Relaxed structures from a DFT study of Se on Cu's site at the extrinsic stacking fault on (111) in Cu (Fm-3m)

They can include metastable forms and reference structures, such as a clean host or a free molecule. Learned potentials proposed many of the starting structures, and made any amorphous part.

A guest at one site (Cu155Se), relaxed in r2SCAN:
156
Lattice="7.5852 -4.3793 0 0 8.7586 0 0 0 26.8477" pbc="T T T"
Cu 2.528 1.46 2.049
Cu 5.057 -2.92 2.052
Cu 7.584 -2.92 2.051
Cu 3.793 -0.731 2.051
Cu 6.321 -0.73 2.052
Cu 5.058 1.459 2.051
Cu 6.321 3.649 2.052
Cu 1.264 3.65 2.051
Cu 3.793 3.65 2.051
Cu 0 5.839 2.052
Cu 2.528 5.839 2.052
Cu 1.263 8.028 2.051
Cu 6.321 -3.65 4.112
Cu 2.528 -1.46 4.11
Cu 5.057 -1.459 4.112
Cu 1.264 0.73 4.108
Cu 3.792 0.73 4.108
Cu 6.321 0.729 4.112
Cu 0 2.92 4.11
Cu 2.528 2.919 4.108
Cu 5.057 2.92 4.11
Cu 1.265 5.109 4.112
Cu 3.792 5.109 4.112
Cu 0 7.299 4.112
Cu 3.792 -2.19 6.17
Cu 6.321 -2.189 6.17
Cu 0.003 0.001 6.169
Cu 2.528 0.001 6.167
Cu 5.054 0.001 6.169
Cu 1.265 2.189 6.167
Cu 3.792 2.189 6.167
Cu 6.321 2.19 6.17
Cu 0 4.379 6.17
Cu 2.528 4.376 6.169
Cu 5.057 4.379 6.17
Cu 1.265 6.569 6.17
Cu 5.057 -2.92 8.232
Cu 7.581 -2.914 8.226
Cu 3.79 -0.737 8.226
Cu 6.314 -0.726 8.226
Cu 2.528 1.46 8.226
Cu 5.061 1.466 8.226
Cu 1.257 3.65 8.226
Cu 3.8 3.65 8.226
Cu 6.328 3.654 8.226
Cu 0 5.839 8.232
Cu 2.528 5.831 8.226
Cu 1.267 8.022 8.226
Cu 5.058 -1.463 10.304
Cu 7.573 -1.452 10.291
Cu 1.236 0.714 10.254
Cu 3.821 0.714 10.254
Cu 6.325 0.73 10.304
Cu 5.069 2.927 10.291
Cu 7.584 2.916 10.304
Cu 2.528 2.952 10.254
Cu 1.262 5.112 10.304
Cu 3.795 5.112 10.304
Cu 6.317 5.11 10.304
Cu 2.528 7.284 10.291
Cu 5.057 -2.92 12.387
Cu 7.529 -2.92 12.387
Cu 3.82 -0.778 12.387
Cu 6.321 -0.73 12.387
Se 2.528 1.46 12.387
Cu 5.112 1.46 12.387
Cu 6.321 3.649 12.387
Cu 1.236 3.698 12.387
Cu 3.82 3.698 12.387
Cu 0 5.839 12.387
Cu 2.528 5.839 12.387
Cu 1.236 7.98 12.387
Cu 6.317 -2.19 14.469
Cu 2.528 -0.032 14.519
Cu 5.069 -0.007 14.482
Cu 7.584 0.003 14.469
Cu 1.236 2.206 14.519
Cu 3.821 2.206 14.519
Cu 6.325 2.189 14.469
Cu 2.528 4.394 14.482
Cu 5.058 4.383 14.469
Cu 7.573 4.372 14.482
Cu 1.262 6.566 14.469
Cu 3.795 6.566 14.469
Cu 5.057 -2.92 16.541
Cu 7.581 -2.925 16.547
Cu 3.8 -0.731 16.547
Cu 6.328 -0.734 16.548
Cu 2.528 1.46 16.547
Cu 5.061 1.454 16.547
Cu 6.314 3.645 16.548
Cu 1.267 3.656 16.547
Cu 3.79 3.656 16.547
Cu 0 5.839 16.541
Cu 2.528 5.848 16.548
Cu 1.257 8.028 16.547
Cu 6.321 -3.65 18.603
Cu 2.528 -1.457 18.604
Cu 5.057 -1.46 18.603
Cu 1.265 0.73 18.606
Cu 3.792 0.73 18.606
Cu 6.321 0.729 18.603
Cu 0.003 2.918 18.604
Cu 2.528 2.919 18.606
Cu 5.054 2.918 18.604
Cu 1.265 5.109 18.603
Cu 3.792 5.109 18.603
Cu 0 7.299 18.603
Cu 3.792 -2.19 20.661
Cu 6.321 -2.189 20.661
Cu 0 0 20.664
Cu 2.528 0 20.665
Cu 5.057 0 20.664
Cu 1.264 2.189 20.665
Cu 3.792 2.189 20.665
Cu 6.321 2.19 20.661
Cu 0 4.379 20.661
Cu 2.528 4.379 20.664
Cu 5.057 4.379 20.661
Cu 1.265 6.569 20.661
Cu 5.057 -2.92 22.721
Cu 7.584 -2.919 22.722
Cu 3.793 -0.731 22.722
Cu 6.321 -0.73 22.721
Cu 2.528 1.46 22.724
Cu 5.058 1.46 22.722
Cu 6.321 3.649 22.721
Cu 1.263 3.65 22.722
Cu 3.793 3.65 22.722
Cu 0 5.839 22.721
Cu 2.528 5.839 22.721
Cu 1.264 8.028 22.722
Cu 6.321 -3.65 24.781
Cu 5.057 -1.46 24.781
Cu 7.584 -1.459 24.782
Cu 1.263 0.729 24.781
Cu 3.793 0.729 24.781
Cu 6.321 0.73 24.781
Cu 2.528 2.92 24.781
Cu 5.058 2.92 24.782
Cu 1.264 5.11 24.781
Cu 3.793 5.11 24.781
Cu 0 7.299 24.781
Cu 2.528 7.298 24.782
Cu 3.793 -2.19 26.84
Cu 6.321 -2.189 26.84
Cu 2.528 -0.001 26.839
Cu 5.058 -0.001 26.839
Cu 1.263 2.19 26.839
Cu 3.793 2.19 26.839
Cu 6.321 2.19 26.84
Cu 0 4.379 26.84
Cu 2.528 4.381 26.839
Cu 5.057 4.379 26.84
Cu 7.584 4.379 26.839
Cu 1.264 6.568 26.84

A guest at one site (Cu155Se), relaxed in r2SCAN:
156
Lattice="7.5852 -4.3793 0 0 8.7586 0 0 0 26.8477" pbc="T T T"
Cu 5.057 -2.919 2.046
Cu 1.264 -0.73 2.042
Cu 3.792 -0.73 2.046
Cu 6.32 -0.73 2.046
Cu 0 1.46 2.042
Cu 2.529 1.46 2.042
Cu 5.057 1.461 2.046
Cu 1.264 3.649 2.046
Cu 3.793 3.649 2.046
Cu 6.321 3.65 2.046
Cu 0.001 5.839 2.046
Cu 2.528 5.839 2.046
Cu 6.322 -3.648 4.103
Cu 2.527 -1.46 4.103
Cu 5.055 -1.459 4.106
Cu 1.264 0.73 4.098
Cu 3.792 0.731 4.103
Cu 6.321 0.73 4.105
Cu -0.001 2.918 4.103
Cu 2.529 2.918 4.103
Cu 5.059 2.921 4.106
Cu 1.264 5.107 4.106
Cu 3.793 5.109 4.105
Cu 0.001 7.299 4.103
Cu 6.313 -2.185 6.159
Cu 2.53 -0.001 6.159
Cu 5.057 0.003 6.167
Cu 7.583 -0.002 6.167
Cu 1.264 2.192 6.159
Cu 3.801 2.194 6.159
Cu 6.323 2.188 6.167
Cu 2.531 4.378 6.167
Cu 5.057 4.382 6.167
Cu 7.583 4.378 6.159
Cu 1.264 6.56 6.159
Cu 3.79 6.568 6.167
Cu 7.556 -2.903 8.189
Cu 3.803 -0.736 8.228
Cu 6.318 -0.726 8.232
Cu 2.558 1.477 8.189
Cu 5.061 1.461 8.232
Cu 7.584 1.455 8.232
Cu 6.31 3.643 8.228
Cu 1.264 3.662 8.228
Cu 3.796 3.653 8.232
Cu 2.53 5.834 8.232
Cu 5.052 5.84 8.232
Cu 1.264 7.995 8.189
Cu 5.056 -1.459 10.32
Cu 7.554 -1.41 10.319
Se 1.264 0.73 10.32
Cu 3.851 0.732 10.319
Cu 6.321 0.73 10.32
Cu 5.058 2.92 10.32
Cu 7.558 2.868 10.319
Cu 2.56 2.969 10.319
Cu 1.264 5.108 10.32
Cu 3.793 5.109 10.32
Cu 6.262 5.111 10.319
Cu 2.556 7.247 10.319
Cu 7.556 -2.903 12.447
Cu 3.803 -0.736 12.409
Cu 6.318 -0.726 12.406
Cu 2.557 1.476 12.447
Cu 5.061 1.461 12.406
Cu 7.584 1.455 12.406
Cu 6.311 3.643 12.409
Cu 1.264 3.661 12.409
Cu 3.796 3.653 12.406
Cu 2.53 5.835 12.406
Cu 5.052 5.84 12.406
Cu 1.264 7.995 12.447
Cu 6.314 -2.186 14.483
Cu 2.531 -0.001 14.48
Cu 5.057 0.002 14.475
Cu 7.583 0 14.475
Cu 1.264 2.192 14.48
Cu 3.8 2.194 14.483
Cu 6.322 2.188 14.475
Cu 2.53 4.379 14.475
Cu 5.056 4.381 14.475
Cu 7.583 4.378 14.48
Cu 1.264 6.561 14.483
Cu 3.791 6.567 14.475
Cu 5.057 -2.92 16.543
Cu 1.264 -0.73 16.542
Cu 3.792 -0.73 16.539
Cu 6.321 -0.73 16.543
Cu 0 1.46 16.542
Cu 2.529 1.46 16.542
Cu 5.056 1.459 16.543
Cu 1.264 3.649 16.539
Cu 3.792 3.649 16.543
Cu 6.321 3.65 16.539
Cu 0 5.84 16.543
Cu 2.529 5.84 16.543
Cu 6.321 -3.649 18.6
Cu 2.528 -1.459 18.6
Cu 5.056 -1.459 18.599
Cu 1.264 0.73 18.6
Cu 3.792 0.73 18.6
Cu 6.321 0.73 18.599
Cu 0 2.919 18.6
Cu 2.528 2.919 18.6
Cu 5.058 2.92 18.599
Cu 1.264 5.108 18.599
Cu 3.793 5.109 18.599
Cu 0 7.299 18.6
Cu 3.793 -2.19 20.659
Cu 6.32 -2.189 20.657
Cu 0 0 20.658
Cu 2.529 0 20.658
Cu 5.057 0 20.659
Cu 1.264 2.19 20.658
Cu 3.794 2.19 20.657
Cu 6.321 2.189 20.659
Cu 0 4.379 20.659
Cu 2.529 4.379 20.659
Cu 5.057 4.379 20.659
Cu 1.264 6.568 20.657
Cu 5.056 -2.919 22.717
Cu 7.584 -2.919 22.717
Cu 3.793 -0.73 22.716
Cu 6.32 -0.73 22.717
Cu 2.53 1.461 22.717
Cu 5.057 1.461 22.717
Cu 1.264 3.649 22.716
Cu 3.794 3.649 22.717
Cu 6.321 3.649 22.716
Cu 0 5.838 22.717
Cu 2.528 5.838 22.717
Cu 1.264 8.027 22.717
Cu 6.32 -3.649 24.775
Cu 2.529 -1.46 24.775
Cu 5.056 -1.46 24.776
Cu 1.264 0.73 24.775
Cu 3.793 0.73 24.775
Cu 6.321 0.73 24.775
Cu 0 2.92 24.775
Cu 2.529 2.92 24.775
Cu 5.057 2.92 24.776
Cu 1.264 5.109 24.776
Cu 3.793 5.109 24.775
Cu 0 7.298 24.775
Cu 3.792 -2.19 26.835
Cu 6.32 -2.189 26.834
Cu 2.529 -0.001 26.833
Cu 5.057 0 26.835
Cu 1.264 2.191 26.833
Cu 3.794 2.19 26.834
Cu 6.321 2.189 26.835
Cu 0 4.379 26.835
Cu 2.529 4.379 26.835
Cu 5.057 4.38 26.835
Cu 7.584 4.379 26.833
Cu 1.264 6.567 26.834

A guest at one site (Cu155Se), relaxed in r2SCAN:
156
Lattice="7.5852 -4.3793 0 0 8.7586 0 0 0 26.8477" pbc="T T T"
Cu 5.057 -2.92 2.04
Cu 1.266 -0.73 2.039
Cu 3.791 -0.73 2.039
Cu 6.318 -0.728 2.043
Cu 0 1.461 2.039
Cu 2.528 1.46 2.032
Cu 5.056 1.461 2.039
Cu 1.263 3.648 2.039
Cu 3.794 3.648 2.039
Cu 6.324 3.651 2.043
Cu 0 5.839 2.04
Cu 2.528 5.835 2.043
Cu 6.32 -3.646 4.103
Cu 5.054 -1.462 4.103
Cu 7.576 -1.455 4.095
Cu 1.263 0.729 4.093
Cu 3.794 0.729 4.093
Cu 6.322 0.733 4.103
Cu 2.528 2.921 4.093
Cu 5.066 2.925 4.095
Cu 1.261 5.108 4.103
Cu 3.796 5.108 4.103
Cu 0.002 7.297 4.103
Cu 2.528 7.289 4.095
Cu 2.528 -0.033 6.122
Cu 1.235 2.206 6.122
Cu 3.822 2.206 6.122
Cu 6.317 -2.189 6.172
Cu 5.068 -0.007 6.16
Cu 7.583 0.003 6.172
Cu 6.325 2.19 6.172
Cu 2.528 4.393 6.16
Cu 5.059 4.382 6.172
Cu 7.573 4.373 6.16
Cu 1.263 6.565 6.172
Cu 3.794 6.565 6.172
Cu 5.057 -2.92 8.251
Cu 7.529 -2.919 8.251
Cu 3.82 -0.779 8.251
Cu 6.32 -0.729 8.251
Se 2.528 1.46 8.262
Cu 5.113 1.461 8.251
Cu 6.322 3.65 8.251
Cu 1.235 3.698 8.251
Cu 3.822 3.698 8.251
Cu 0 5.839 8.251
Cu 2.528 5.838 8.251
Cu 1.237 7.979 8.251
Cu 5.058 -1.463 10.336
Cu 7.571 -1.452 10.349
Cu 6.325 0.73 10.336
Cu 5.071 2.927 10.349
Cu 7.584 2.916 10.336
Cu 1.262 5.112 10.336
Cu 3.795 5.112 10.336
Cu 6.317 5.11 10.336
Cu 2.528 7.283 10.349
Cu 1.235 0.713 10.386
Cu 3.821 0.713 10.386
Cu 2.528 2.953 10.386
Cu 5.057 -2.92 12.407
Cu 7.581 -2.914 12.411
Cu 3.79 -0.736 12.411
Cu 6.313 -0.726 12.412
Cu 2.528 1.46 12.413
Cu 5.061 1.465 12.411
Cu 1.257 3.651 12.411
Cu 3.8 3.651 12.411
Cu 6.329 3.654 12.412
Cu 0 5.839 12.407
Cu 2.528 5.83 12.412
Cu 1.267 8.022 12.411
Cu 3.792 -2.19 14.472
Cu 6.321 -2.189 14.472
Cu 0.003 0.002 14.473
Cu 2.528 0 14.474
Cu 5.054 0.002 14.473
Cu 1.265 2.189 14.474
Cu 3.792 2.189 14.474
Cu 6.321 2.19 14.472
Cu -0.001 4.379 14.472
Cu 2.528 4.376 14.473
Cu 5.057 4.379 14.472
Cu 1.265 6.569 14.472
Cu 5.057 -2.92 16.536
Cu 1.265 -0.73 16.537
Cu 3.792 -0.73 16.537
Cu 6.32 -0.729 16.535
Cu 0 1.46 16.537
Cu 2.528 1.46 16.536
Cu 5.057 1.46 16.537
Cu 1.263 3.649 16.537
Cu 3.793 3.649 16.537
Cu 6.322 3.65 16.535
Cu 0 5.839 16.536
Cu 2.528 5.838 16.535
Cu 6.321 -3.649 18.594
Cu 5.057 -1.46 18.594
Cu 7.584 -1.459 18.593
Cu 1.264 0.73 18.593
Cu 3.793 0.73 18.593
Cu 6.321 0.73 18.594
Cu 2.528 2.92 18.593
Cu 5.058 2.92 18.593
Cu 1.264 5.109 18.594
Cu 3.793 5.109 18.594
Cu 0 7.299 18.594
Cu 2.528 7.297 18.593
Cu 6.321 -2.189 20.653
Cu -0.001 0 20.653
Cu 2.528 -0.001 20.652
Cu 5.057 0 20.653
Cu 7.584 0 20.653
Cu 1.263 2.19 20.652
Cu 3.794 2.19 20.652
Cu 6.321 2.191 20.653
Cu 2.528 4.38 20.653
Cu 5.058 4.379 20.653
Cu 1.265 6.568 20.653
Cu 3.792 6.568 20.653
Cu 5.057 -2.92 22.71
Cu 1.264 -0.731 22.71
Cu 3.793 -0.731 22.71
Cu 6.321 -0.73 22.711
Cu -0.001 1.46 22.71
Cu 2.528 1.46 22.709
Cu 5.057 1.46 22.71
Cu 1.264 3.65 22.71
Cu 3.793 3.65 22.71
Cu 6.321 3.65 22.711
Cu 0 5.839 22.71
Cu 2.528 5.839 22.711
Cu 6.321 -3.649 24.77
Cu 5.057 -1.46 24.77
Cu 7.584 -1.459 24.769
Cu 1.264 0.73 24.768
Cu 3.793 0.73 24.768
Cu 6.321 0.73 24.77
Cu 2.528 2.92 24.768
Cu 5.058 2.92 24.769
Cu 1.264 5.109 24.77
Cu 3.793 5.109 24.77
Cu 0 7.299 24.77
Cu 2.528 7.298 24.769
Cu 6.321 -2.188 26.829
Cu 0.001 0 26.828
Cu 2.528 0 26.826
Cu 5.056 0 26.828
Cu 7.584 0 26.829
Cu 1.264 2.19 26.826
Cu 3.793 2.19 26.826
Cu 6.321 2.191 26.829
Cu 2.528 4.379 26.828
Cu 5.058 4.379 26.829
Cu 1.265 6.568 26.829
Cu 3.792 6.568 26.829

A guest at one site (Cu155Se), relaxed in r2SCAN:
156
Lattice="7.5852 -4.3793 0 0 8.7586 0 0 0 26.8477" pbc="T T T"
Cu 5.057 -2.92 2.059
Cu 7.528 -2.92 2.059
Cu 3.821 -0.779 2.059
Cu 6.321 -0.73 2.059
Se 2.528 1.46 2.059
Cu 5.114 1.46 2.059
Cu 6.321 3.649 2.059
Cu 1.236 3.699 2.059
Cu 3.821 3.699 2.059
Cu 0 5.839 2.059
Cu 2.528 5.839 2.059
Cu 1.236 7.98 2.059
Cu 5.059 -1.463 4.139
Cu 6.325 0.73 4.139
Cu 7.583 2.916 4.139
Cu 1.262 5.113 4.139
Cu 3.794 5.113 4.139
Cu 6.317 5.109 4.139
Cu 7.573 -1.453 4.15
Cu 1.235 0.713 4.19
Cu 3.822 0.713 4.19
Cu 5.069 2.927 4.15
Cu 2.528 2.954 4.19
Cu 2.528 7.285 4.15
Cu 3.796 -2.188 6.208
Cu 6.32 -2.193 6.208
Cu 2.528 -0.002 6.219
Cu 5.066 -0.005 6.216
Cu 1.262 2.191 6.219
Cu 3.794 2.191 6.219
Cu 6.322 2.186 6.208
Cu 0.003 4.381 6.208
Cu 2.528 4.39 6.216
Cu 5.054 4.381 6.208
Cu 7.576 4.374 6.216
Cu 1.261 6.57 6.208
Cu 5.057 -2.92 8.269
Cu 1.263 -0.729 8.271
Cu 3.794 -0.729 8.271
Cu 6.324 -0.732 8.266
Cu 0 1.458 8.271
Cu 2.528 1.46 8.277
Cu 5.056 1.458 8.271
Cu 1.266 3.65 8.271
Cu 3.791 3.65 8.271
Cu 6.318 3.647 8.266
Cu 0 5.839 8.269
Cu 2.528 5.843 8.266
Cu 2.528 -1.459 10.334
Cu 5.059 -1.46 10.332
Cu 1.264 0.729 10.336
Cu 3.793 0.729 10.336
Cu 6.322 0.728 10.332
Cu 0.001 2.919 10.334
Cu 2.528 2.92 10.336
Cu 5.056 2.919 10.334
Cu 7.583 2.92 10.332
Cu 1.265 5.111 10.332
Cu 3.792 5.111 10.332
Cu 6.32 5.108 10.332
Cu 5.057 -2.92 12.396
Cu 7.584 -2.92 12.395
Cu 3.793 -0.731 12.395
Cu 6.321 -0.73 12.395
Cu 2.528 1.46 12.397
Cu 5.058 1.46 12.395
Cu 6.321 3.649 12.395
Cu 1.264 3.651 12.395
Cu 3.793 3.651 12.395
Cu 0 5.839 12.396
Cu 2.528 5.84 12.395
Cu 1.264 8.028 12.395
Cu 6.321 -2.189 14.458
Cu 2.528 -0.001 14.457
Cu 5.058 0 14.457
Cu 7.584 0 14.458
Cu 1.263 2.19 14.457
Cu 3.794 2.19 14.457
Cu 6.321 2.191 14.458
Cu 2.528 4.38 14.457
Cu 5.058 4.379 14.458
Cu 7.584 4.379 14.457
Cu 1.265 6.568 14.458
Cu 3.792 6.568 14.458
Cu 5.057 -2.92 16.52
Cu 7.584 -2.919 16.52
Cu 3.793 -0.731 16.52
Cu 6.321 -0.73 16.521
Cu 2.528 1.46 16.519
Cu 5.058 1.46 16.52
Cu 1.264 3.65 16.52
Cu 3.793 3.65 16.52
Cu 6.321 3.65 16.521
Cu 0 5.839 16.52
Cu 2.528 5.839 16.521
Cu 1.264 8.028 16.52
Cu 6.321 -3.649 18.578
Cu 5.057 -1.46 18.578
Cu 7.584 -1.459 18.577
Cu 1.264 0.73 18.576
Cu 3.793 0.73 18.576
Cu 6.321 0.73 18.578
Cu 2.528 2.92 18.576
Cu 5.058 2.92 18.577
Cu 1.264 5.109 18.578
Cu 3.793 5.109 18.578
Cu 0 7.299 18.578
Cu 2.528 7.298 18.577
Cu 6.321 -2.188 20.637
Cu 0.001 0 20.636
Cu 2.528 0 20.633
Cu 5.056 0 20.636
Cu 7.584 0 20.637
Cu 1.264 2.19 20.633
Cu 3.793 2.19 20.633
Cu 6.321 2.191 20.637
Cu 2.528 4.379 20.636
Cu 5.058 4.379 20.637
Cu 1.265 6.568 20.637
Cu 3.792 6.568 20.637
Cu 5.057 -2.92 22.695
Cu 1.266 -0.73 22.693
Cu 3.791 -0.73 22.693
Cu 6.318 -0.728 22.697
Cu 0 1.461 22.693
Cu 2.528 1.46 22.687
Cu 5.057 1.461 22.693
Cu 1.263 3.648 22.693
Cu 3.794 3.648 22.693
Cu 6.324 3.651 22.697
Cu 0 5.839 22.695
Cu 2.528 5.835 22.697
Cu 7.576 -1.454 24.749
Cu 1.263 0.729 24.747
Cu 3.794 0.729 24.747
Cu 2.528 2.921 24.747
Cu 5.066 2.925 24.749
Cu 2.528 7.288 24.749
Cu 6.32 -3.646 24.758
Cu 5.054 -1.462 24.758
Cu 6.321 0.733 24.758
Cu 1.261 5.108 24.758
Cu 3.796 5.108 24.758
Cu 0.003 7.297 24.758
Cu 6.317 -2.189 26.826
Cu 2.528 -0.034 26.775
Cu 5.069 -0.007 26.815
Cu 7.583 0.003 26.826
Cu 1.235 2.207 26.775
Cu 3.822 2.207 26.775
Cu 6.325 2.19 26.826
Cu 2.528 4.393 26.815
Cu 5.059 4.383 26.826
Cu 7.573 4.372 26.815
Cu 1.262 6.565 26.826
Cu 3.794 6.565 26.826

A guest at one site (Cu155Se), relaxed in r2SCAN:
156
Lattice="7.5852 -4.3793 0 0 8.7586 0 0 0 26.8477" pbc="T T T"
Cu 5.045 -2.913 2.087
Cu 1.294 -0.747 2.127
Cu 3.796 -0.73 2.076
Cu 6.319 -0.726 2.076
Cu 0 1.494 2.127
Cu 2.541 1.467 2.087
Cu 5.055 1.456 2.076
Cu 3.789 3.649 2.076
Cu 6.291 3.632 2.127
Cu 1.266 3.653 2.076
Cu 0 5.825 2.087
Cu 2.53 5.836 2.076
Cu 5.059 -1.458 4.143
Cu 3.793 0.727 4.143
Cu 6.318 0.731 4.143
Cu 2.526 2.922 4.143
Cu 1.267 5.11 4.143
Cu 3.792 5.106 4.143
Cu 6.319 -3.648 4.155
Cu 2.538 -1.465 4.152
Cu 1.266 0.731 4.155
Cu 0 2.93 4.152
Cu 5.048 2.914 4.152
Cu 0 7.297 4.155
Cu 3.796 -2.192 6.204
Cu 6.322 -2.189 6.208
Cu 0 0 6.214
Cu 2.528 -0.002 6.208
Cu 5.057 0 6.206
Cu 1.263 2.19 6.208
Cu 3.789 2.188 6.204
Cu 6.32 2.191 6.208
Cu 0 4.383 6.204
Cu 2.528 4.379 6.206
Cu 5.057 4.378 6.208
Cu 1.265 6.57 6.208
Cu 5.057 -2.92 8.264
Cu 1.265 -0.73 8.267
Cu 3.793 -0.731 8.263
Cu 6.322 -0.729 8.263
Cu 0 1.46 8.267
Cu 2.528 1.459 8.264
Cu 5.055 1.46 8.263
Cu 3.792 3.648 8.263
Cu 6.321 3.649 8.267
Cu 1.263 3.651 8.263
Cu 0 5.84 8.264
Cu 2.53 5.839 8.263
Cu 6.321 -3.649 10.329
Cu 2.53 -1.461 10.328
Cu 5.058 -1.46 10.327
Cu 1.264 0.73 10.329
Cu 3.792 0.729 10.327
Cu 6.32 0.73 10.327
Cu 0 2.921 10.328
Cu 2.528 2.92 10.327
Cu 5.055 2.919 10.328
Cu 1.265 5.11 10.327
Cu 3.793 5.108 10.327
Cu 0 7.299 10.329
Cu 5.056 -2.919 12.389
Cu 1.265 -0.731 12.39
Cu 3.793 -0.731 12.39
Cu 6.321 -0.729 12.39
Cu 0 1.461 12.39
Cu 2.529 1.46 12.389
Cu 5.056 1.46 12.39
Cu 3.792 3.649 12.39
Cu 6.32 3.649 12.39
Cu 1.264 3.651 12.39
Cu 0 5.838 12.389
Cu 2.53 5.839 12.39
Cu 3.792 -2.189 14.452
Cu 6.32 -2.189 14.451
Cu 0 0 14.45
Cu 2.529 0.001 14.451
Cu 5.057 0 14.451
Cu 1.265 2.19 14.451
Cu 3.793 2.19 14.452
Cu 6.321 2.189 14.451
Cu 0 4.379 14.452
Cu 2.528 4.379 14.451
Cu 5.056 4.38 14.451
Cu 1.264 6.568 14.451
Cu 5.056 -2.919 16.514
Cu 1.265 -0.73 16.513
Cu 3.793 -0.73 16.515
Cu 6.321 -0.73 16.515
Cu 0 1.46 16.513
Cu 2.53 1.46 16.514
Cu 5.057 1.46 16.515
Cu 1.265 3.649 16.515
Cu 3.792 3.65 16.515
Cu 6.321 3.649 16.513
Cu 0 5.838 16.514
Cu 2.528 5.839 16.515
Cu 6.321 -3.649 18.569
Cu 2.528 -1.459 18.572
Cu 5.055 -1.46 18.573
Cu 1.265 0.73 18.569
Cu 3.793 0.731 18.573
Cu 6.322 0.729 18.573
Cu 0 2.919 18.572
Cu 2.53 2.919 18.573
Cu 5.057 2.92 18.572
Cu 1.263 5.108 18.573
Cu 3.792 5.111 18.573
Cu 0 7.298 18.569
Cu 3.789 -2.188 20.634
Cu 6.32 -2.191 20.629
Cu 0 0 20.623
Cu 2.528 0.002 20.629
Cu 5.057 0 20.631
Cu 1.265 2.189 20.629
Cu 3.796 2.192 20.634
Cu 6.322 2.189 20.629
Cu 0 4.375 20.634
Cu 2.528 4.379 20.631
Cu 5.057 4.381 20.629
Cu 1.263 6.568 20.629
Cu 5.048 -2.914 22.685
Cu 1.266 -0.731 22.682
Cu 3.793 -0.727 22.693
Cu 6.318 -0.731 22.693
Cu 0 1.462 22.682
Cu 2.537 1.465 22.685
Cu 5.059 1.458 22.693
Cu 1.267 3.648 22.693
Cu 6.319 3.648 22.682
Cu 3.792 3.653 22.693
Cu 0 5.829 22.685
Cu 2.526 5.837 22.693
Cu 6.291 -3.632 24.711
Cu 1.294 0.747 24.711
Cu 0 7.265 24.711
Cu 2.541 -1.467 24.751
Cu 5.055 -1.456 24.762
Cu 3.797 0.73 24.762
Cu 6.319 0.726 24.762
Cu 0 2.934 24.751
Cu 2.531 2.923 24.762
Cu 5.045 2.912 24.751
Cu 1.266 5.106 24.762
Cu 3.789 5.109 24.762
Cu 3.793 -2.19 26.842
Cu 6.293 -2.14 26.842
Se 0 0 26.842
Cu 2.585 0 26.842
Cu 5.057 0 26.843
Cu 6.293 2.14 26.842
Cu 1.293 2.239 26.842
Cu 3.793 2.19 26.842
Cu 0 4.379 26.842
Cu 2.528 4.379 26.843
Cu 5 4.379 26.842
Cu 1.293 6.52 26.842
